HfZrZnN (C2/m)

This crystal was derived from Zr2ZnN (Cmcm; itself a constructed crystal) by making a 2 + 2 superlattice of Zr and Hf (001) planes (on the ordered crystal's own axes).

How was it computed?
The geometry is from r2SCAN (our DFT code, 500 eV cutoff) under symmetry constraints. Single-point runs followed with the hybrid HSE06 (our DFT code). Values from PBEsol (our DFT code) follow a separate relaxation.

Computing times, on virtual CPUs of a shared Intel Xeon server
Method | k-points | One run
r2SCAN (our DFT code) | 9×9×4 | 2 min on 4 CPUs
r2SCAN (VASP) | 9×9×4 | not given
PBEsol (our DFT code) | 9×9×4 | 2.9 min on 2 CPUs
HSE06 (our DFT code) | 9×9×4 | 3.6 min on 16 CPUs
One run is the wall time to compute the 16-atom cell from scratch, at fixed geometry with those k-points, plus any analysis of its bands, orbitals and charges, which differs between methods.

HSE06 tends to make a metal's bands too wide and its moments too large, so a GGA is often nearer to measurement. The density of states is a broadened average over interpolated bands, and can be 20% or more from the value at the Fermi level itself.

What does the calculation predict?
Property | Method and value
Formation energy (eV/atom) | r2SCAN gives −1.122, PBEsol gives −1.118
Volume per atom (Å³) | r2SCAN gives 15.28, PBEsol gives 14.95
Density of states within 0.4 eV of E_F (states/eV per atom) | r2SCAN gives 0.39, HSE06 gives 0.33, PBEsol gives 0.43

It has no band gap in r2SCAN, and the states at the Fermi level are mainly Zr d and Hf d. It has none in HSE06 either.

What is known of its stability?
At 0 K, the machine-learned potential PET-OMat-S finds no imaginary vibration in a supercell of 64 atoms.

Where are the atoms?
The crystal is monoclinic (C2/m). Its primitive cell in POSCAR format:
HfZrZnN
1.0
0.6136 -3.1981 0
-8.0592 -3.2041 -0.0009
-0.0009 -0.0002 -8.8142
N Zn Hf Zr
4 4 4 4
Direct
0.6979 0.6043 0.6224
0.6981 0.6037 0.1279
0.3019 0.3963 0.8721
0.3021 0.3957 0.3776
0.4615 0.077 0.6238
0.4606 0.0788 0.1263
0.5394 0.9212 0.8737
0.5385 0.923 0.3762
0.1068 0.7864 0.6222
0.8932 0.2136 0.3778
0.2903 0.4194 0.6253
0.7097 0.5806 0.3747
0.1061 0.7878 0.1277
0.8939 0.2122 0.8723
0.2913 0.4174 0.1246
0.7087 0.5826 0.8754